Relaxed structures: P6422 TaSi2(0001) on Fm-3m VH2(110)

5 cells of TaSi2(0001) on 8 of VH2(110), with [1-100] along [001]; the film is strained by +1.3% and −0.8% in the plane and +0.1% along its normal. The learned potential PET-MAD placed the film on the substrate, for up to three pairs of terminations. DFT then relaxed up to 6 Å on each side of the interface, with the rest of the substrate held and the rest of the film rigid, and the same atoms of each slab alone.

The interface (112 H, 60 Si, 30 Ta and 56 V atoms), relaxed in r2SCAN+rVV10:
258
Lattice="0 8.3635 0 -11.8278 -4.1818 0 0 0 35.84" pbc="T T F"
H -10.341 -3.18 7.022
H -10.338 -1.019 7.019
H -7.381 -1.019 7.019
H -4.424 -1.019 7.019
H -10.341 1.002 7.022
H -7.384 1.002 7.022
H -4.427 1.002 7.022
H -1.47 1.002 7.022
H -10.338 3.163 7.019
H -7.381 3.163 7.019
H -4.424 3.163 7.019
H -1.467 3.163 7.019
H -7.384 5.184 7.022
H -4.427 5.184 7.022
H -1.47 5.184 7.022
H -1.467 7.345 7.019
V -11.817 -0.009 7.444
V -8.86 -0.009 7.444
V -5.903 -0.009 7.444
V -2.946 -0.009 7.444
V -11.817 4.173 7.444
V -8.86 4.173 7.444
V -5.903 4.173 7.444
V -2.946 4.173 7.444
V -10.351 -2.093 8.511
V -7.394 -2.093 8.511
V -10.351 2.089 8.511
V -7.394 2.089 8.511
V -4.437 2.089 8.511
V -1.48 2.089 8.511
V -4.437 6.271 8.511
V -1.48 6.271 8.511
H -8.872 -3.038 8.658
H -8.872 -1.151 8.664
H -5.915 -1.151 8.664
H -8.872 1.143 8.658
H -5.915 1.143 8.658
H -2.958 1.143 8.658
H -0.001 1.143 8.658
H -8.872 3.031 8.664
H -5.915 3.031 8.664
H -2.958 3.031 8.664
H -0.001 3.031 8.664
H -5.915 5.325 8.658
H -2.958 5.325 8.658
H -0.001 5.325 8.658
H -2.958 7.213 8.664
H -0.001 7.213 8.664
H -10.35 -3.12 10.041
H -10.35 -1.065 10.041
H -7.393 -1.065 10.041
H -4.436 -1.065 10.041
H -10.35 1.062 10.041
H -7.393 1.062 10.041
H -4.436 1.062 10.041
H -1.479 1.062 10.041
H -10.35 3.116 10.041
H -7.393 3.116 10.041
H -4.436 3.116 10.041
H -1.479 3.116 10.041
H -7.393 5.243 10.041
H -4.436 5.243 10.041
H -1.479 5.243 10.041
H -1.479 7.298 10.041
V -8.872 0 10.053
V -5.915 0 10.053
V -2.958 0 10.053
V -0.001 0 10.053
V -8.872 4.182 10.053
V -5.915 4.182 10.053
V -2.958 4.182 10.053
V -0.001 4.182 10.053
H -8.871 -3.136 11.505
V -10.349 -2.091 11.505
V -7.392 -2.091 11.505
H -8.871 -1.045 11.505
H -5.914 -1.045 11.505
H -2.957 -1.045 11.505
H -8.871 1.045 11.505
H -5.914 1.045 11.505
H -2.957 1.045 11.505
H 0 1.045 11.505
V -10.349 2.091 11.505
V -7.392 2.091 11.505
V -4.435 2.091 11.505
V -1.479 2.091 11.505
H -8.871 3.136 11.505
H -5.914 3.136 11.505
H -2.957 3.136 11.505
H 0 3.136 11.505
H -5.914 5.227 11.505
H -2.957 5.227 11.505
H 0 5.227 11.505
V -4.435 6.273 11.505
V -1.479 6.273 11.505
H 0 7.318 11.505
H -4.465 -0.992 12.911
H -10.319 0.992 12.911
H -1.472 0.992 12.901
H -10.319 3.186 12.908
H -1.484 3.19 12.901
H -4.465 5.177 12.908
H -1.485 5.205 12.94
H -1.47 7.339 12.941
V -11.801 -4.168 12.969
H -10.303 -3.113 13.001
H -10.307 -1.07 13.004
V -11.812 -0.012 12.964
V -8.837 -0.02 13.044
V -5.946 0.02 13.044
V -2.971 0.011 12.964
H -4.476 1.07 13.003
H -4.481 3.112 13.002
V -8.831 4.195 13.032
V -5.952 4.168 13.032
V -2.982 4.167 12.969
H -7.369 -1.082 13.069
H -7.415 1.081 13.069
H -7.416 3.085 13.071
H -7.367 5.278 13.071
V -10.46 2.089 14.295
V -1.478 2.09 14.277
V -4.323 6.273 14.296
H -11.826 -1.099 14.381
H -2.956 1.098 14.381
H -0.003 1.071 14.411
H -8.977 3.112 14.437
H -2.952 3.11 14.411
H -2.891 5.204 14.398
H -0.061 5.224 14.369
H -5.806 5.251 14.437
V -1.478 6.272 14.416
H -2.894 7.321 14.369
H -0.064 7.34 14.398
V -10.33 -2.097 14.526
H -5.776 -1.016 14.49
H -9.007 1.015 14.49
V -4.453 2.096 14.526
H -8.778 -3.095 14.59
V -7.227 -2.061 14.64
H -8.809 -1.055 14.626
H -5.974 1.054 14.627
V -7.556 2.059 14.64
H -6.005 3.094 14.59
H -4.081 -1.245 15.848
V -2.791 0.014 15.805
H -10.7 1.242 15.846
H -1.475 1.222 15.819
H -10.682 2.949 15.838
H -1.479 2.959 15.819
V -0.163 4.166 15.804
H -4.1 5.414 15.84
V -0.154 0.012 15.898
V -9.391 4.105 15.856
V -2.8 4.168 15.898
V -5.391 4.257 15.855
V -5.336 -0.056 15.968
V -9.445 0.053 15.969
H -1.474 5.377 15.997
H -1.48 7.167 15.997
H -10.616 -3.004 16.061
H -10.671 -1.211 16.061
H -4.112 1.21 16.061
H -4.166 3.002 16.061
H -6.848 -1.078 16.223
H -7.934 1.077 16.224
H -7.889 3.061 16.156
H -6.892 5.302 16.156
Ta -1.477 6.272 17.825
Ta -10.908 -2.12 17.859
Ta -6.247 -2.099 17.891
Si -3.857 -0.822 17.911
Si -10.924 0.82 17.911
Si -1.516 0.822 17.882
Ta -8.534 2.097 17.891
Ta -3.873 2.119 17.859
Si -10.852 3.365 17.921
Si -1.437 3.359 17.882
Si -3.929 4.996 17.921
Si -8.557 -0.843 17.996
Si -6.224 0.841 17.996
Si -6.235 3.474 17.997
Si -8.546 4.888 17.997
Si -9.792 -1.335 20.102
Si -5.043 -1.314 20.102
Ta -7.39 -0.001 20.134
Ta -2.66 -0.004 20.103
Si -9.738 1.312 20.102
Si -4.988 1.334 20.102
Si -0.28 1.31 20.088
Si -7.42 2.868 20.134
Si -2.673 2.87 20.088
Ta -0.293 4.184 20.103
Si -7.361 5.494 20.134
Si -2.633 5.5 20.084
Si -0.32 7.043 20.084
Ta -9.776 4.181 20.157
Ta -5.005 4.18 20.157
Si -11.012 -3.528 22.309
Ta -8.578 -2.089 22.3
Si -10.889 -0.652 22.301
Si -6.141 -0.655 22.305
Si -8.64 0.653 22.304
Si -3.892 0.65 22.3
Ta -10.945 2.09 22.291
Ta -6.203 2.088 22.3
Ta -1.477 2.09 22.288
Si -8.514 3.525 22.315
Si -3.768 3.526 22.31
Si -6.267 4.836 22.314
Si -1.532 4.837 22.294
Ta -3.836 6.272 22.291
Si -1.421 7.706 22.294
Ta -10.938 -2.093 24.474
Ta -6.207 -2.093 24.474
Si -8.623 -0.666 24.482
Si -3.892 -0.666 24.482
Si -10.891 0.668 24.48
Si -6.16 0.668 24.48
Si -1.429 0.668 24.48
Ta -8.573 2.089 24.474
Ta -3.842 2.089 24.474
Si -10.989 3.515 24.482
Si -6.258 3.515 24.482
Si -1.527 3.515 24.482
Si -8.525 4.849 24.48
Si -3.794 4.849 24.48
Ta -1.476 6.27 24.474
Si -9.758 -1.323 26.643
Si -5.027 -1.323 26.643
Si -9.752 1.32 26.642
Si -5.021 1.32 26.642
Si -0.289 1.32 26.642
Si -7.392 2.859 26.643
Si -2.661 2.858 26.643
Si -7.386 5.502 26.642
Si -2.655 5.502 26.642
Si -0.296 7.04 26.643
Ta -7.39 -0.002 26.652
Ta -2.659 -0.003 26.652
Ta -9.756 4.179 26.652
Ta -5.024 4.179 26.652
Ta -0.293 4.179 26.652
Ta -8.567 -2.09 28.738
Ta -10.933 2.091 28.738
Ta -6.202 2.091 28.738
Ta -1.471 2.091 28.738
Ta -3.836 6.273 28.738
Si -10.899 -0.723 28.846
Si -6.168 -0.723 28.846
Si -8.534 3.459 28.846
Si -3.803 3.459 28.846
Si -1.437 7.641 28.846
Si -10.97 -3.442 28.851
Si -8.605 0.74 28.851
Si -3.874 0.74 28.851
Si -6.239 4.922 28.851
Si -1.508 4.922 28.851

The strained slab of P6422 TaSi2(0001) alone (60 Si and 30 Ta atoms), relaxed in r2SCAN+rVV10:
90
Lattice="0 8.3635 0 -11.8278 -4.1818 0 0 0 24" pbc="T T F"
Si -8.488 -0.652 6.397
Si -3.76 -0.652 6.399
Si -6.29 0.641 6.393
Si -1.542 0.641 6.397
Si -11.012 0.652 6.401
Si -10.863 3.536 6.396
Si -6.115 3.531 6.395
Si -1.401 3.526 6.402
Si -8.654 4.828 6.396
Si -3.913 4.826 6.397
Ta -10.936 -2.089 6.61
Ta -6.202 -2.096 6.608
Ta -8.571 2.092 6.61
Ta -3.834 2.083 6.611
Ta -1.473 6.269 6.611
Si -9.746 -1.311 8.694
Si -5.016 -1.314 8.694
Ta -7.387 0 8.724
Ta -2.655 -0.001 8.724
Si -9.758 1.311 8.694
Si -5.027 1.309 8.693
Si -0.295 1.31 8.694
Si -7.381 2.869 8.693
Si -2.65 2.869 8.695
Ta -9.752 4.181 8.724
Ta -5.021 4.18 8.724
Ta -0.29 4.181 8.724
Si -7.392 5.492 8.693
Si -2.662 5.49 8.695
Si -0.285 7.052 8.694
Si -10.988 -3.513 10.899
Ta -8.57 -2.092 10.914
Si -10.883 -0.673 10.899
Si -6.152 -0.673 10.899
Si -8.623 0.669 10.899
Si -3.892 0.669 10.898
Ta -10.936 2.089 10.914
Ta -6.205 2.089 10.914
Ta -1.473 2.089 10.914
Si -8.517 3.509 10.899
Si -3.786 3.509 10.9
Si -6.257 4.851 10.898
Si -1.526 4.851 10.899
Ta -3.839 6.271 10.914
Si -1.421 7.691 10.899
Ta -10.935 -2.094 13.082
Ta -6.204 -2.094 13.082
Si -8.62 -0.667 13.09
Si -3.889 -0.667 13.09
Si -10.887 0.667 13.088
Si -6.156 0.667 13.088
Si -1.425 0.667 13.088
Ta -8.569 2.088 13.082
Ta -3.838 2.088 13.082
Si -10.986 3.514 13.09
Si -6.255 3.514 13.09
Si -1.523 3.514 13.09
Si -8.522 4.848 13.088
Si -3.791 4.848 13.088
Ta -1.473 6.269 13.082
Si -9.755 -1.324 15.251
Si -5.023 -1.324 15.251
Ta -7.387 -0.004 15.26
Ta -2.656 -0.003 15.26
Si -9.748 1.319 15.251
Si -5.017 1.319 15.251
Si -0.286 1.319 15.251
Si -7.389 2.858 15.251
Si -2.658 2.857 15.251
Ta -9.752 4.178 15.26
Ta -5.021 4.178 15.26
Ta -0.29 4.178 15.26
Si -7.383 5.501 15.251
Si -2.652 5.501 15.251
Si -0.292 7.039 15.251
Ta -8.564 -2.091 17.346
Ta -10.93 2.09 17.346
Ta -6.199 2.09 17.346
Ta -1.467 2.09 17.346
Ta -3.833 6.272 17.346
Si -10.967 -3.443 17.459
Si -10.896 -0.724 17.454
Si -6.165 -0.724 17.454
Si -8.601 0.739 17.459
Si -3.87 0.739 17.459
Si -8.531 3.458 17.454
Si -3.8 3.458 17.454
Si -6.236 4.921 17.459
Si -1.505 4.921 17.459
Si -1.434 7.64 17.454
